Relaxed surfaces of Hf11N6Au6 (Pmmn)

Miller indices refer to the conventional cell with roughly a = 3.2 Å, b = 4.5 Å, c = 48.9 Å. A slab's termination, or an adsorbate's site, needn't be the most stable one. Unless it was free, the lattice is the bulk crystal's, which may come from another functional.

A (001) slab (12 Au, 22 Hf and 12 N atoms), relaxed in r2SCAN:
46
Lattice="3.2131 0 0 0 4.5088 0 0 0 62.4625" pbc="T T F"
Au 2.41 1.127 7.622
Au 2.41 3.382 9.087
Hf 0.803 1.127 10.076
N 2.41 1.127 11.622
Hf 2.41 3.382 11.861
Hf 0.803 1.127 13.173
N 0.803 3.382 13.401
Hf 2.41 3.382 14.955
Au 0.803 1.127 15.988
Au 0.803 3.382 17.576
Hf 2.41 1.127 18.625
N 0.803 1.127 20.168
Hf 0.803 3.382 20.393
Hf 2.41 1.127 21.72
N 2.41 3.382 21.942
Hf 0.803 3.382 23.491
Au 2.41 1.127 24.533
Au 2.41 3.382 26.117
Hf 0.803 1.127 27.194
N 2.41 1.127 28.804
Hf 2.41 3.382 28.886
Hf 0.803 1.127 30.352
N 0.803 3.382 30.486
N 2.41 1.127 31.977
Hf 2.41 3.382 32.11
Hf 0.803 1.127 33.577
N 0.803 3.382 33.658
Hf 2.41 3.382 35.268
Au 0.803 1.127 36.346
Au 0.803 3.382 37.929
Hf 2.41 1.127 38.972
N 0.803 1.127 40.52
Hf 0.803 3.382 40.743
Hf 2.41 1.127 42.07
N 2.41 3.382 42.295
Hf 0.803 3.382 43.838
Au 2.41 1.127 44.886
Au 2.41 3.382 46.475
Hf 0.803 1.127 47.508
N 2.41 1.127 49.062
Hf 2.41 3.382 49.29
Hf 0.803 1.127 50.602
N 0.803 3.382 50.841
Hf 2.41 3.382 52.387
Au 0.803 1.127 53.376
Au 0.803 3.382 54.84
